Relaxed structures: amorphous W50Ni38P12

A learned potential made each cell by melting and quenching, and DFT then relaxed it at 0 K.

A cell of the glass, with its volume free (38 Ni, 12 P and 50 W atoms), relaxed in r2SCAN:
100
Lattice="11.0425 0 0 0 11.0425 0 0 0 11.0425" pbc="T T T"
W 7.501 7.652 0.043
Ni 2.434 6.521 0.09
Ni 6.746 4.37 0.37
Ni 3.641 8.671 0.436
Ni 5.044 10.779 0.682
Ni 7.54 9.959 1.045
W 9.406 0.892 1.166
W 6.242 1.935 1.169
W 9.921 8.525 1.202
W 8.89 5.758 1.407
P 2.816 4.718 1.516
W 0.465 5.865 1.518
Ni 10.481 3.566 1.56
W 2.696 10.715 1.608
Ni 1.048 1.708 1.661
W 3.527 2.277 1.963
P 6.465 6.485 2.021
W 1.406 8.398 2.017
W 5.458 8.774 2.1
W 3.669 6.863 2.349
W 5.192 4.449 2.378
W 8.201 3.181 2.453
P 8.86 9.983 2.79
Ni 1.472 3.751 2.967
Ni 7.843 7.929 3.036
W 0.117 10.688 3.02
Ni 4.802 0.281 3.079
Ni 10.178 7.237 3.305
P 6.734 1.461 3.524
Ni 2.155 1.255 3.741
W 10.748 2.176 3.747
Ni 7.622 5.389 3.705
Ni 6.934 10.129 3.726
Ni 1.225 6.159 3.824
Ni 8.753 0.784 3.981
W 10.046 4.731 3.959
Ni 2.405 9.901 3.962
Ni 3.246 4.832 4.144
W 5.408 6.608 4.378
W 4.52 2.426 4.55
Ni 2.957 7.524 4.643
W 4.67 9.235 4.625
P 6.015 4.278 4.794
W 0.619 8.373 4.828
W 8.184 3.125 5.227
W 9.25 9.42 5.156
Ni 8.987 6.892 5.292
P 1.029 4.622 5.405
Ni 3.707 0.311 5.568
W 6.31 0.432 5.699
W 0.594 0.235 5.813
W 2.198 2.522 5.864
W 6.81 8.382 5.894
Ni 2.371 9.4 6.316
Ni 8.958 0.79 6.353
W 10.53 2.797 6.357
W 4.056 4.552 6.431
Ni 1.739 6.426 6.494
W 7.082 5.574 6.565
W 4.355 7.122 6.728
Ni 5.962 2.901 6.825
W 9.893 5.391 7.053
P 2.572 0.458 7.402
W 0.101 8.133 7.418
W 4.779 9.595 7.389
P 9.89 10.177 7.397
P 7.395 1.539 7.746
Ni 1.445 4.219 7.688
W 8.635 7.682 7.8
W 7.39 10.081 7.834
Ni 8.341 3.49 8.003
Ni 2.452 8.142 8.199
Ni 5.319 0.786 8.275
W 3.62 2.693 8.304
Ni 1.104 1.831 8.39
Ni 0.891 10.351 8.42
Ni 6.228 7.443 8.51
P 10.517 3.471 8.731
W 5.658 4.837 8.684
W 3.276 5.71 8.801
W 9.636 1.104 8.916
Ni 0.917 6.231 8.968
P 4.188 8.097 9.411
Ni 6.381 2.669 9.484
W 7.971 5.573 9.481
W 3.22 10.449 9.582
W 9.604 9.666 9.779
W 9.998 7.076 9.999
Ni 5.922 9.31 10.058
W 7.294 0.393 10.153
P 4.662 1.341 10.303
W 1.824 4.079 10.321
W 1.195 8.507 10.346
Ni 10.409 4.759 10.432
Ni 0.062 2.306 10.612
Ni 2.476 1.676 10.657
W 8.652 2.973 10.796
W 4.368 3.693 10.815
W 5.161 6.452 10.913
W 0.585 10.911 11.038

A cell of the glass, with its volume free (38 Ni, 12 P and 50 W atoms), relaxed in r2SCAN:
100
Lattice="11.0611 0 0 0 11.0611 0 0 0 11.0611" pbc="T T T"
Ni 7.574 2.73 0.161
Ni 5.472 7.486 0.327
W 9.981 10.324 0.259
W 3.476 0.342 0.454
W 3.699 3.456 0.456
W 1.462 9.36 0.773
W 6.211 4.783 1.138
Ni 3.825 5.847 1.204
Ni 8.186 0.807 1.39
W 6.176 10.023 1.375
Ni 0.635 1.16 1.51
W 5.606 1.629 1.537
Ni 1.699 6.828 1.487
W 9.66 3.057 1.643
Ni 11.005 5.142 1.733
Ni 8.671 5.587 1.692
Ni 7.352 7.594 1.764
W 10.48 7.778 1.867
W 3.779 8.583 1.891
Ni 2.105 4.356 2.097
W 3.069 1.947 2.516
W 8.566 9.593 2.544
P 0.005 10.282 2.486
Ni 2.28 10.599 2.716
Ni 5.321 6.904 2.757
W 7.416 2.945 2.933
W 4.698 4.149 3.141
Ni 0.409 3.202 3.333
W 9.682 1.094 3.445
Ni 1.697 8.319 3.359
Ni 6.981 0.431 3.53
Ni 7.089 5.491 3.501
W 4.555 10.606 3.553
W 2.839 6.032 3.705
Ni 0.264 6.376 3.72
Ni 8.791 7.201 3.789
W 9.39 4.532 4.065
W 1.161 1.04 4.269
W 6.54 8.738 4.317
Ni 2.525 3.458 4.385
Ni 3.936 8.123 4.416
W 10.609 9.075 4.522
W 5.072 1.952 4.608
P 5.298 6.014 4.713
P 8.441 10.452 4.911
W 2.069 9.879 5.3
W 6.692 3.819 5.42
Ni 0.633 4.674 5.533
W 8.263 1.809 5.625
Ni 10.699 2.55 5.633
W 10.094 6.683 5.845
W 1.683 7.286 5.846
Ni 4.188 4.175 5.954
W 6.306 0.024 6.141
W 7.415 6.402 6.09
P 4.602 9.252 6.115
W 10.573 0.107 6.194
Ni 8.635 8.743 6.174
W 2.307 2.2 6.399
Ni 3.816 0.199 6.508
P 2.404 5.132 6.649
W 9.158 4.288 6.763
W 4.436 6.801 6.795
Ni 4.958 2.201 7.192
Ni 6.444 8.735 7.234
W 0.146 8.69 7.401
P 1.598 10.845 7.533
Ni 2.914 9.055 7.681
Ni 9.696 1.869 7.79
W 5.935 4.564 7.76
W 8.202 10.743 7.951
W 0.338 5.74 8.085
W 7.319 2.15 8.2
W 0.565 3.198 8.156
P 6.53 6.925 8.425
W 9.007 6.93 8.381
W 3.203 3.871 8.549
Ni 2.597 6.72 8.489
W 5.339 10.854 8.752
Ni 10.804 10.975 8.782
W 3.02 1.159 8.903
Ni 4.77 8.115 8.975
W 9.079 4.206 9.314
P 9.554 9.156 9.259
W 5.281 2.369 9.869
W 4.707 5.656 9.862
P 6.837 4.249 9.959
W 0.56 7.834 9.964
W 7.089 9.023 9.951
Ni 7.28 0.515 10.303
W 9.787 1.758 10.361
Ni 7.463 6.311 10.431
P 1.112 0.383 10.483
Ni 1.574 2.54 10.543
W 1.872 5.309 10.547
Ni 3.042 7.677 10.637
Ni 10.237 5.957 10.684
P 4.56 9.421 10.653
P 10.998 3.899 10.849
Ni 9.017 7.926 11.041

A cell of the glass, with its volume free (38 Ni, 12 P and 50 W atoms), relaxed in r2SCAN:
100
Lattice="11.0354 0 0 0 11.0354 0 0 0 11.0354" pbc="T T T"
W 8.711 8.387 0.067
P 4.175 7.616 0.234
W 4.139 0.574 0.442
W 0.032 2.114 0.542
Ni 2.725 2.648 0.558
Ni 8.148 5.728 0.555
W 7.702 3.118 0.818
P 6.147 5.207 0.803
W 0.208 8.53 1.213
Ni 1.781 0.048 1.265
W 5.144 3.009 1.317
W 7.03 10.585 1.358
Ni 9.965 4.335 1.512
W 9.85 11.004 1.675
W 6.804 7.804 1.868
Ni 0.879 5.819 1.981
Ni 2.866 4.447 2.185
W 2.927 7.219 2.274
W 4.412 9.506 2.354
Ni 9.4 2.273 2.46
Ni 4.879 5.668 2.487
W 9.439 6.517 2.583
P 1.932 9.409 2.685
Ni 0.57 1.249 2.862
W 3.026 2.043 2.929
W 8.978 8.996 3.009
W 7.272 5.01 3.066
W 0.674 3.59 3.217
W 5.395 0.757 3.3
Ni 7.177 2.465 3.273
Ni 8.205 0.365 3.526
Ni 0.663 7.606 3.619
Ni 6.627 9.594 3.894
W 4.924 3.665 3.957
Ni 2.901 10.91 3.962
W 5.103 7.557 4.084
Ni 9.345 4.104 4.151
W 0.079 10.285 4.22
Ni 7.595 7.339 4.338
P 10.961 5.708 4.433
W 2.736 5.679 4.512
W 9.91 1.711 4.806
W 2.547 8.552 4.909
Ni 1.454 1.596 5.002
P 2.759 3.288 5.11
Ni 9.888 7.63 5.09
Ni 6.049 5.641 5.273
Ni 6.772 0.635 5.472
W 7.038 3.285 5.637
W 4.765 9.839 5.582
W 8.787 9.881 5.636
W 4.336 1.367 5.766
W 8.525 5.649 5.865
W 0.601 3.956 6.009
Ni 6.706 8.401 6.271
Ni 2.341 10.874 6.372
W 1.043 6.595 6.541
W 4.086 6.792 6.524
W 4.544 4.033 6.613
W 0.256 9.15 6.568
P 8.462 1.104 6.734
Ni 9.469 3.202 6.84
W 0.075 0.889 7.003
Ni 2.412 2.253 7.278
Ni 9.075 7.764 7.304
P 2.897 8.908 7.28
Ni 5.875 2.132 7.639
W 6.576 6.33 7.666
W 6.532 10.696 7.845
Ni 10.252 5.378 7.93
P 8.18 4.519 8.021
Ni 2.449 4.647 8.118
Ni 4.931 8.741 8.051
W 9.373 10.209 8.321
W 4.014 0.255 8.475
Ni 1.551 10.097 8.474
Ni 8.08 2.167 8.601
Ni 0.467 3.208 8.553
P 4.45 5.543 8.653
Ni 2.742 7.251 8.691
Ni 7.264 8.47 8.795
W 10.981 8.065 9.048
P 1.037 5.894 9.085
P 10.288 1.539 9.24
Ni 8.531 6.503 9.311
W 3.975 2.86 9.36
W 6.386 4.142 9.554
W 1.848 1.271 9.726
P 7.698 10.369 10.034
W 6.169 1.379 10.11
W 9.422 3.884 10.051
Ni 6.133 6.901 10.375
W 11.014 10.446 10.441
W 2.711 9.493 10.539
W 5.447 9.503 10.461
Ni 8.751 1.099 10.716
W 1.246 4.389 10.982
W 3.866 5.169 10.988
W 10.455 6.3 10.955
Ni 1.912 7.045 10.952

A cell of the glass, with its volume free (38 Ni, 12 P and 50 W atoms), relaxed in r2SCAN:
100
Lattice="11.063 0 0 0 11.063 0 0 0 11.063" pbc="T T T"
W 8.438 6.264 0.082
Ni 4.556 6.935 0.083
W 10.47 4.88 0.302
Ni 7.069 10.175 0.264
P 0.27 9.834 0.608
Ni 2.708 8.149 0.691
Ni 8.337 1.193 0.813
Ni 10.777 0.859 0.881
Ni 0.849 3.014 1.111
W 7.73 3.838 1.06
W 5.682 0.882 1.241
W 3.696 4.917 1.344
W 10.482 7.668 1.45
Ni 9.331 10.107 1.525
Ni 1.614 6.181 1.717
W 7.704 8.22 1.737
W 2.969 10.628 1.708
W 6.16 5.846 1.895
W 5.137 9.17 1.985
W 3.135 2.261 2.053
W 9.757 3.097 2.644
P 0.077 5.036 2.663
Ni 8.988 5.941 2.716
Ni 3.899 7.149 2.736
P 1.943 8.208 2.695
P 0.658 1.552 2.766
Ni 7.627 2.008 2.905
W 5.49 3.127 2.862
W 0.446 9.993 3.144
W 7.317 10.559 3.079
Ni 9.602 0.704 3.248
Ni 4.547 0.488 3.398
W 9.334 8.665 3.749
Ni 2.005 4.522 3.801
Ni 2.128 0.661 3.96
W 0.341 6.964 4.049
Ni 3.244 9.427 3.964
W 7.537 4.484 4.104
W 6.84 7.29 4.118
W 4.617 5.137 4.27
Ni 6.344 1.29 4.737
W 3.674 2.586 4.725
W 10.206 4.563 4.95
W 5.52 10.023 5.048
P 2.46 6.302 5.127
W 0.128 2.066 5.219
W 4.528 7.675 5.325
W 8.56 2.226 5.401
P 7.844 9.538 5.408
Ni 9.599 10.827 5.391
Ni 10.895 8.709 5.719
Ni 6.045 3.373 5.762
Ni 3.267 10.915 5.781
W 8.965 6.755 5.892
P 2.3 1.621 6.484
W 1.786 4.08 6.507
W 6.068 5.813 6.483
W 2.378 8.601 6.488
W 0.682 10.824 6.618
Ni 8.062 4.418 6.697
Ni 6.709 8.233 6.667
W 0.558 6.401 6.756
Ni 7.323 0.113 6.861
W 5.01 1.348 6.883
P 4.236 4.113 6.851
Ni 3.348 6.177 7.207
Ni 9.752 1.165 7.407
W 9.181 9.169 7.508
W 4.716 9.648 7.549
W 10.241 3.857 7.589
Ni 7.688 2.324 7.866
Ni 0.825 2.038 8.081
P 0.483 8.567 8.066
W 2.746 0.056 8.439
Ni 5.771 3.696 8.372
W 7.751 6.695 8.487
Ni 5.248 7.255 8.525
W 3.329 2.616 8.664
W 6.928 9.348 8.918
W 10.295 6.393 8.976
W 2.851 7.93 9.068
W 5.733 0.887 9.292
Ni 1.113 4.219 9.302
W 11.04 10.778 9.287
W 8.499 0.32 9.422
Ni 8.375 4.358 9.411
W 3.678 5.255 9.592
W 10.078 2.466 9.967
P 7.449 2.445 10.153
Ni 6.194 5.429 10.168
Ni 0.678 8.212 10.223
Ni 1.42 1.516 10.324
W 9.127 8.761 10.306
W 4.589 9.615 10.41
P 1.524 6.155 10.546
Ni 2.114 10.133 10.538
Ni 6.557 7.82 10.717
Ni 3.656 1.004 10.782
P 2.643 3.296 10.879
W 5.186 3.171 10.961

A cell of the glass, with its volume free (38 Ni, 12 P and 50 W atoms), relaxed in r2SCAN:
100
Lattice="11.0454 0 0 0 11.0454 0 0 0 11.0454" pbc="T T T"
W 9.252 7.184 0.038
W 6.338 1.11 0.317
W 4.2 2.899 0.343
W 3.682 11.013 0.44
W 9.746 0.87 0.574
W 2.455 5.194 0.633
W 8.157 9.765 0.834
Ni 1.867 9.316 0.936
W 3.912 7.993 1.029
Ni 10.565 9.374 1.019
W 0.733 7.168 1.061
W 1.564 2.31 1.23
W 10.478 4.951 1.225
W 5.122 5.542 1.41
W 8.596 2.964 1.454
Ni 7.929 5.399 1.488
W 6.757 7.726 1.493
Ni 5.687 10.12 2.097
W 6.008 3.254 2.319
W 1.058 0.11 2.389
W 7.652 0.716 2.522
W 3.893 1.246 2.684
Ni 3.379 9.716 2.693
P 3.297 6.36 2.832
W 9.409 7.393 2.813
P 0.751 3.681 2.954
Ni 9.644 10.267 2.979
W 3.255 3.9 3.116
Ni 5.043 7.666 3.309
W 10.154 1.975 3.394
W 0.941 5.975 3.363
W 0.698 8.767 3.352
Ni 9.389 4.686 3.514
W 7.197 6.179 3.7
W 7.365 9.01 3.93
Ni 1.789 1.908 4.118
Ni 5.998 0.606 4.185
Ni 2.82 8.081 4.324
W 7.54 2.846 4.434
P 5.048 2.632 4.484
Ni 2.396 10.62 4.562
Ni 5.344 4.785 4.687
Ni 0.044 0.09 4.88
W 4.839 9.61 4.901
W 8.554 0.304 5.003
Ni 9.917 8.858 5.098
W 3.145 5.844 5.301
Ni 4.013 1.008 5.427
W 0.812 4.153 5.362
W 9.706 6.344 5.504
P 9.501 3.708 5.589
Ni 0.963 7.1 5.629
Ni 5.84 7.157 5.571
Ni 3.271 3.262 5.856
W 7.536 4.988 6.139
W 1.212 9.379 6.23
Ni 10.377 1.884 6.363
P 3.702 7.993 6.397
W 7.738 8.787 6.549
W 1.631 1.198 6.568
Ni 5.773 3.099 6.55
W 6.398 11.043 6.693
W 3.436 10.363 7.234
W 7.948 2.039 7.323
P 2.322 4.818 7.293
W 9.595 10.526 7.262
W 4.757 5.559 7.429
P 4.101 1.731 7.465
Ni 0.276 5.577 7.455
P 6.818 6.743 7.702
W 10.635 8.067 7.687
Ni 2.318 7.051 7.775
W 5.413 8.622 8.026
Ni 1.013 3.208 8.11
W 9.671 3.777 8.169
W 9.005 6.313 8.367
Ni 0.988 10.44 8.447
Ni 7.045 4.347 8.566
Ni 3.479 3.569 8.65
Ni 10.415 1.24 8.929
Ni 5.005 0.004 9.085
W 5.803 2.315 9.068
W 7.681 0.042 9.245
Ni 8.147 8.657 9.212
W 2.552 1.222 9.349
W 3.033 9.257 9.631
Ni 4.204 6.83 9.829
P 9.984 10.068 9.767
Ni 8.362 2.386 9.948
P 4.93 4.747 9.87
Ni 0.11 5.725 9.869
P 2.014 6.934 9.945
Ni 0.504 8.568 9.994
P 1.792 3.47 10.15
W 6.779 6.523 10.231
Ni 8.845 4.737 10.346
Ni 10.685 3.101 10.51
W 5.694 9.217 10.595
Ni 0.943 0.079 10.791
Ni 6.642 3.897 10.99

A cell of the glass, with its volume free (38 Ni, 12 P and 50 W atoms), relaxed in r2SCAN:
100
Lattice="11.0481 0 0 0 11.0481 0 0 0 11.0481" pbc="T T T"
W 11.02 10.869 0.239
W 8.351 0.64 0.332
W 4.752 4.615 0.305
W 6.162 2.327 0.421
W 5.83 10.382 0.36
Ni 1.523 8.638 0.547
Ni 0.669 6.244 0.716
W 8.32 8.852 0.665
Ni 3.531 2.435 0.785
W 8.89 6.212 0.898
Ni 6.192 6.843 0.938
Ni 1.163 2.119 0.989
P 8.457 3.324 0.958
W 2.745 10.937 1.033
Ni 4.121 8.63 1.198
W 10.694 4.126 1.394
W 2.257 4.524 2.032
Ni 6.897 4.575 1.99
P 4.349 6.103 2.136
P 6.203 8.673 2.213
P 9.579 10.262 2.256
W 10.484 7.939 2.372
Ni 10.506 1.187 2.522
Ni 5.108 1.344 2.522
W 2.2 7.493 2.587
W 7.157 10.82 2.55
Ni 7.612 2.229 2.811
W 1.027 10.116 2.93
W 2.417 1.647 3.036
Ni 7.719 7.135 2.972
W 4.487 3.647 3.13
W 4.131 10.292 3.348
Ni 0.376 3.236 3.428
W 8.998 4.634 3.378
Ni 4.697 7.782 3.505
Ni 0.523 5.614 3.665
Ni 5.964 5.635 4.152
P 9.5 2.437 4.281
W 3.212 5.845 4.313
P 9.47 6.818 4.303
W 8.92 0.111 4.469
Ni 6.278 0.625 4.658
Ni 0.449 7.762 4.719
W 6.699 9.08 4.671
W 6.46 3.144 4.791
Ni 2.225 3.621 4.783
W 0.775 1.326 5.146
W 3.801 1.543 5.182
W 2.691 8.702 5.184
P 0.525 9.942 5.279
Ni 9.314 8.829 5.415
Ni 7.654 7.04 5.631
Ni 8.326 4.543 5.847
W 10.92 3.828 5.859
W 4.692 7.178 5.989
W 4.649 10.107 6.09
W 4.277 4.248 6.271
P 6.368 5.46 6.346
W 1.764 6.008 6.442
P 5.95 1.468 6.626
W 8.587 1.967 6.566
W 10.143 6.311 6.601
Ni 10.181 10.747 6.735
W 7.525 10.479 6.814
W 2.103 10.996 6.994
W 2.228 3.032 7.308
W 0.505 8.499 7.267
Ni 10.973 1.982 7.613
W 6.314 8.202 7.707
Ni 8.755 8.36 7.678
Ni 4.098 1.189 7.785
W 6.775 3.578 7.774
Ni 7.791 6 7.903
Ni 9.328 4.022 8.01
W 3.317 8.079 8.071
Ni 0.52 4.659 8.307
Ni 2.94 5.334 8.446
Ni 5.081 10.152 8.623
P 0.29 0.015 8.697
W 5.271 5.891 8.741
W 9.017 0.496 8.846
W 6.49 1.213 9.022
W 4.338 3.252 9.234
W 9.687 6.63 9.241
W 1.218 6.984 9.244
Ni 10.124 9.275 9.364
Ni 1.651 9.62 9.436
Ni 7.387 9.757 9.532
W 2.085 1.437 9.602
Ni 8.275 2.779 9.828
Ni 7.428 7.36 9.855
W 10.689 2.188 10.077
Ni 5.202 8.132 10.071
Ni 4.354 0.848 10.247
Ni 10.099 4.559 10.231
P 3.632 9.578 10.221
W 7.222 4.914 10.279
W 1.913 4.102 10.421
W 3.244 6.625 10.924
P 10.588 8.019 11.014
